Relaxed structures from a DFT study of cyclo[C(CH2CH3)CH2CH2CH2CH] adsorbed on Co(0001)

They can include metastable forms and reference structures, such as a clean host or a free molecule. Learned potentials proposed many of the starting structures, and made any amorphous part.

A slab (C7Co64H12, net moment 103.2 μB), relaxed in rev-vdW-DF2 with the first 32 atoms held:
83
Lattice="9.913 0 0 -4.9565 8.5849 0 0 0 25" pbc="T T F"
Co 0 1.431 6
Co 2.478 1.431 6
Co 4.957 1.431 6
Co 7.435 1.431 6
Co -1.239 3.577 6
Co 1.239 3.577 6
Co 3.717 3.577 6
Co 6.196 3.577 6
Co -2.478 5.723 6
Co 0 5.723 6
Co 2.478 5.723 6
Co 4.957 5.723 6
Co -3.717 7.87 6
Co -1.239 7.87 6
Co 1.239 7.87 6
Co 3.717 7.87 6
Co 1.239 0.715 8.001
Co 3.717 0.715 8.001
Co 6.196 0.715 8.001
Co 8.674 0.715 8.001
Co 0 2.862 8.001
Co 2.478 2.862 8.001
Co 4.957 2.862 8.001
Co 7.435 2.862 8.001
Co -1.239 5.008 8.001
Co 1.239 5.008 8.001
Co 3.717 5.008 8.001
Co 6.196 5.008 8.001
Co -2.478 7.154 8.001
Co 0 7.154 8.001
Co 2.478 7.154 8.001
Co 4.957 7.154 8.001
Co 0.01 1.424 10.027
Co 2.487 1.42 10.03
Co 4.965 1.42 10.032
Co 7.442 1.423 10.033
Co -1.231 3.574 10.028
Co 1.249 3.574 10.018
Co 3.729 3.582 10.036
Co 6.204 3.574 10.026
Co -2.47 5.72 10.033
Co 0.007 5.722 10.031
Co 2.491 5.723 10.049
Co -1.23 7.864 10.037
Co 1.258 7.859 10.048
Co 4.96 5.735 10.067
Co -3.729 7.849 10.065
Co 3.739 7.854 10.079
Co 0.007 2.875 11.949
Co 2.481 2.853 11.948
Co 1.259 0.714 11.965
Co 3.728 0.709 11.975
Co 6.195 0.714 11.974
Co 8.673 0.757 11.964
Co 4.971 2.839 11.952
Co 7.439 2.868 11.966
Co -1.232 5.007 11.973
Co 1.213 4.99 11.952
Co 3.717 4.99 12.002
Co 6.225 4.997 11.963
Co -2.464 7.149 11.976
Co 0.001 7.148 11.98
Co 2.477 7.141 12.029
Co 4.97 7.183 12.187
C 3.749 6.624 13.788
H 2.71 7.074 13.895
H 8.74 0.857 14.045
H 3.63 4.355 13.965
H 6.003 4.792 14.138
H 1.38 1.331 14.222
C 4.818 7.516 14.221
C 3.918 5.282 14.525
C 9.427 0.314 14.741
C 5.391 5.257 14.945
H -3.075 6.927 14.921
C 0.702 1.201 15.09
C 5.773 6.73 15.12
H 0.37 2.206 15.392
H 3.237 5.29 15.398
H 8.812 0.167 15.657
H 5.57 4.649 15.843
H 1.302 0.77 15.905
H 5.578 7.044 16.166

A slab (C7Co64H12, net moment 103.2 μB), relaxed in rev-vdW-DF2 with the first 32 atoms held:
83
Lattice="9.913 0 0 -4.9565 8.5849 0 0 0 25" pbc="T T F"
Co 0 1.431 6
Co 2.478 1.431 6
Co 4.957 1.431 6
Co 7.435 1.431 6
Co -1.239 3.577 6
Co 1.239 3.577 6
Co 3.717 3.577 6
Co 6.196 3.577 6
Co -2.478 5.723 6
Co 0 5.723 6
Co 2.478 5.723 6
Co 4.957 5.723 6
Co -3.717 7.87 6
Co -1.239 7.87 6
Co 1.239 7.87 6
Co 3.717 7.87 6
Co 1.239 0.715 8.001
Co 3.717 0.715 8.001
Co 6.196 0.715 8.001
Co 8.674 0.715 8.001
Co 0 2.862 8.001
Co 2.478 2.862 8.001
Co 4.957 2.862 8.001
Co 7.435 2.862 8.001
Co -1.239 5.008 8.001
Co 1.239 5.008 8.001
Co 3.717 5.008 8.001
Co 6.196 5.008 8.001
Co -2.478 7.154 8.001
Co 0 7.154 8.001
Co 2.478 7.154 8.001
Co 4.957 7.154 8.001
Co 4.959 1.425 10.037
Co 7.445 1.427 10.028
Co -1.231 3.573 10.026
Co 1.256 3.566 10.048
Co 3.715 3.57 10.046
Co 6.201 3.576 10.029
Co -2.475 5.722 10.028
Co 0.009 5.715 10.029
Co 2.487 5.718 10.036
Co 4.963 5.722 10.038
Co -1.232 7.871 10.038
Co 1.249 7.864 10.026
Co 3.724 7.862 10.034
Co 0.029 1.415 10.06
Co 2.48 1.422 10.066
Co -3.711 7.892 10.063
Co 3.736 0.707 12.001
Co 6.209 0.709 11.961
Co 8.666 0.697 11.956
Co -0.031 2.88 11.956
Co 2.495 2.863 12.029
Co 4.984 2.873 11.961
Co 7.422 2.861 11.957
Co -1.239 5.014 11.963
Co 1.246 5.013 11.97
Co 3.722 5.01 11.982
Co 6.195 5.006 11.975
Co -2.477 7.13 11.96
Co 0.02 7.138 11.953
Co 2.48 7.146 11.976
Co 4.952 7.147 11.974
Co 1.219 0.722 12.172
C 2.261 1.491 13.821
H 2.417 2.607 13.922
H -0.195 2.882 13.91
H 4.252 0.414 14.019
H -2.285 7.183 14.135
C 0.938 1.027 14.193
C 3.302 0.639 14.566
H 8.794 1.552 14.63
C -0.121 2.022 14.628
H 5.332 7.556 14.773
C -2.409 7.941 14.942
C -3.881 8.359 15.057
H 3.624 1.206 15.46
H -2.016 7.469 15.854
C 0.166 2.673 15.991
H 1.148 3.17 15.989
H 0.841 0.042 16.104
H -0.597 3.433 16.21
H 0.153 1.938 16.808

A slab (C7Co64H12, net moment 103.2 μB), relaxed in rev-vdW-DF2 with the first 32 atoms held:
83
Lattice="9.913 0 0 -4.9565 8.5849 0 0 0 25" pbc="T T F"
Co 0 1.431 6
Co 2.478 1.431 6
Co 4.957 1.431 6
Co 7.435 1.431 6
Co -1.239 3.577 6
Co 1.239 3.577 6
Co 3.717 3.577 6
Co 6.196 3.577 6
Co -2.478 5.723 6
Co 0 5.723 6
Co 2.478 5.723 6
Co 4.957 5.723 6
Co -3.717 7.87 6
Co -1.239 7.87 6
Co 1.239 7.87 6
Co 3.717 7.87 6
Co 1.239 0.715 8.001
Co 3.717 0.715 8.001
Co 6.196 0.715 8.001
Co 8.674 0.715 8.001
Co 0 2.862 8.001
Co 2.478 2.862 8.001
Co 4.957 2.862 8.001
Co 7.435 2.862 8.001
Co -1.239 5.008 8.001
Co 1.239 5.008 8.001
Co 3.717 5.008 8.001
Co 6.196 5.008 8.001
Co -2.478 7.154 8.001
Co 0 7.154 8.001
Co 2.478 7.154 8.001
Co 4.957 7.154 8.001
Co 0.011 1.428 10.034
Co 2.483 1.425 10.038
Co 4.959 1.426 10.026
Co 7.444 1.422 10.026
Co -1.227 3.571 10.022
Co 1.249 3.573 10.036
Co 3.722 3.584 10.046
Co 6.201 3.579 10.034
Co -2.476 5.716 10.039
Co 0.013 5.72 10.029
Co 2.498 5.715 10.048
Co -1.236 7.866 10.029
Co 1.248 7.863 10.028
Co 4.966 5.729 10.069
Co -3.733 7.853 10.066
Co 3.747 7.854 10.067
Co 7.447 2.856 11.947
Co -1.212 4.999 11.949
Co 1.245 0.723 11.976
Co 3.719 0.715 11.975
Co 6.189 0.723 11.952
Co 8.684 0.732 11.963
Co 4.959 2.828 11.956
Co 0.012 2.866 11.97
Co 2.48 2.857 11.982
Co 1.242 5.001 11.971
Co 3.724 4.995 12.031
Co 6.21 4.995 12.004
Co -2.454 7.165 11.962
Co 0 7.151 11.966
Co 2.45 7.17 11.962
Co 4.947 7.175 12.188
C 4.828 5.844 13.796
H 3.921 5.172 13.909
H 6.736 4.604 13.959
H -2.363 6.875 14.133
H 2.417 7.29 14.053
H 8.238 1.153 14.214
C 4.6 7.216 14.226
C 6.08 5.316 14.524
C 3.232 7.615 14.746
H 1.167 0.083 14.921
C -3.071 6.578 14.941
C 8.019 0.504 15.088
C -4.151 7.647 15.121
H 6.986 0.722 15.398
H 5.736 4.731 15.399
H 3.052 7.015 15.665
H -2.451 6.427 15.837
H 8.699 0.812 15.897
H 5.395 7.637 16.167

A slab (C7Co64H12, net moment 103.2 μB), relaxed in rev-vdW-DF2 with the first 32 atoms held:
83
Lattice="9.913 0 0 -4.9565 8.5849 0 0 0 25" pbc="T T F"
Co 0 1.431 6
Co 2.478 1.431 6
Co 4.957 1.431 6
Co 7.435 1.431 6
Co -1.239 3.577 6
Co 1.239 3.577 6
Co 3.717 3.577 6
Co 6.196 3.577 6
Co -2.478 5.723 6
Co 0 5.723 6
Co 2.478 5.723 6
Co 4.957 5.723 6
Co -3.717 7.87 6
Co -1.239 7.87 6
Co 1.239 7.87 6
Co 3.717 7.87 6
Co 1.239 0.715 8.001
Co 3.717 0.715 8.001
Co 6.196 0.715 8.001
Co 8.674 0.715 8.001
Co 0 2.862 8.001
Co 2.478 2.862 8.001
Co 4.957 2.862 8.001
Co 7.435 2.862 8.001
Co -1.239 5.008 8.001
Co 1.239 5.008 8.001
Co 3.717 5.008 8.001
Co 6.196 5.008 8.001
Co -2.478 7.154 8.001
Co 0 7.154 8.001
Co 2.478 7.154 8.001
Co 4.957 7.154 8.001
Co 0.003 1.425 10.026
Co 2.488 1.421 10.025
Co 4.968 1.427 10.034
Co 7.44 1.425 10.038
Co -1.234 3.584 10.046
Co 1.245 3.579 10.034
Co 3.729 3.571 10.021
Co 6.206 3.572 10.035
Co -2.458 5.715 10.049
Co 2.48 5.715 10.039
Co 4.97 5.72 10.029
Co -3.708 7.863 10.028
Co 3.721 7.866 10.029
Co 0.01 5.729 10.07
Co -1.209 7.853 10.068
Co 1.224 7.853 10.066
Co 2.491 2.856 11.947
Co 3.746 4.998 11.948
Co 1.233 0.722 11.952
Co 3.728 0.732 11.963
Co 6.202 0.722 11.977
Co 8.676 0.715 11.975
Co 0.003 2.828 11.956
Co 4.969 2.866 11.97
Co 7.437 2.857 11.982
Co -1.233 4.995 12.031
Co 1.254 4.993 12.006
Co 6.198 5.001 11.971
Co -2.506 7.17 11.963
Co 2.503 7.164 11.961
Co 4.957 7.151 11.967
Co -0.009 7.176 12.189
C -0.13 5.842 13.797
H 1.78 4.603 13.946
H -1.038 5.173 13.913
H 2.6 6.865 14.135
H -2.536 7.294 14.062
H 3.291 1.155 14.213
C -0.353 7.215 14.228
C 1.124 5.311 14.518
C -1.718 7.619 14.752
H 6.135 0.077 14.918
C 1.889 6.57 14.94
C 3.074 0.51 15.089
C 0.812 7.643 15.12
H 2.043 0.731 15.404
H 0.786 4.716 15.388
H -1.895 7.023 15.674
H 2.506 6.414 15.838
H 3.759 0.819 15.893
H 0.447 7.636 16.168

A slab (C7Co64H12, net moment 103.2 μB), relaxed in rev-vdW-DF2 with the first 32 atoms held:
83
Lattice="9.913 0 0 -4.9565 8.5849 0 0 0 25" pbc="T T F"
Co 0 1.431 6
Co 2.478 1.431 6
Co 4.957 1.431 6
Co 7.435 1.431 6
Co -1.239 3.577 6
Co 1.239 3.577 6
Co 3.717 3.577 6
Co 6.196 3.577 6
Co -2.478 5.723 6
Co 0 5.723 6
Co 2.478 5.723 6
Co 4.957 5.723 6
Co -3.717 7.87 6
Co -1.239 7.87 6
Co 1.239 7.87 6
Co 3.717 7.87 6
Co 1.239 0.715 8.001
Co 3.717 0.715 8.001
Co 6.196 0.715 8.001
Co 8.674 0.715 8.001
Co 0 2.862 8.001
Co 2.478 2.862 8.001
Co 4.957 2.862 8.001
Co 7.435 2.862 8.001
Co -1.239 5.008 8.001
Co 1.239 5.008 8.001
Co 3.717 5.008 8.001
Co 6.196 5.008 8.001
Co -2.478 7.154 8.001
Co 0 7.154 8.001
Co 2.478 7.154 8.001
Co 4.957 7.154 8.001
Co 0.006 1.427 10.036
Co 2.484 1.429 10.034
Co 4.967 1.424 10.031
Co 7.444 1.425 10.029
Co -1.229 3.569 10.027
Co 1.247 3.582 10.041
Co 3.726 3.57 10.031
Co 6.204 3.572 10.031
Co -2.469 5.719 10.019
Co 4.966 5.722 10.027
Co -3.712 7.87 10.029
Co -1.217 7.863 10.044
Co 0.015 5.725 10.055
Co 2.482 5.731 10.064
Co 1.254 7.847 10.072
Co 3.704 7.854 10.061
Co -1.266 4.979 11.948
Co -2.487 7.15 11.946
Co 1.247 0.723 11.972
Co 3.711 0.732 11.962
Co 6.205 0.747 11.959
Co 8.683 0.719 11.969
Co 0 2.857 11.975
Co 2.486 2.857 11.973
Co 4.965 2.858 11.975
Co 7.441 2.861 11.969
Co 1.242 4.998 12.022
Co 3.756 4.984 11.955
Co 6.209 4.998 11.959
Co 4.971 7.159 11.967
Co -0.016 7.158 12.05
Co 2.513 7.153 12.145
C 1.315 6.306 13.733
H -0.627 7.535 13.76
H 1.391 5.185 13.9
H 5.418 7.212 14.142
H 6.848 0.569 14.239
C 2.514 7.038 14.172
H 3.771 5.285 14.352
C 0.076 6.914 14.42
H -0.578 6.123 14.816
C 3.598 6.244 14.885
C 2.018 8.287 14.92
C 4.927 6.952 15.105
C 0.653 7.865 15.485
H 7.679 0.033 15.698
H 4.948 0.133 15.701
H 5.631 6.306 15.652
H 4.811 7.893 15.663
H 3.187 5.959 15.877
H 0.792 7.299 16.421
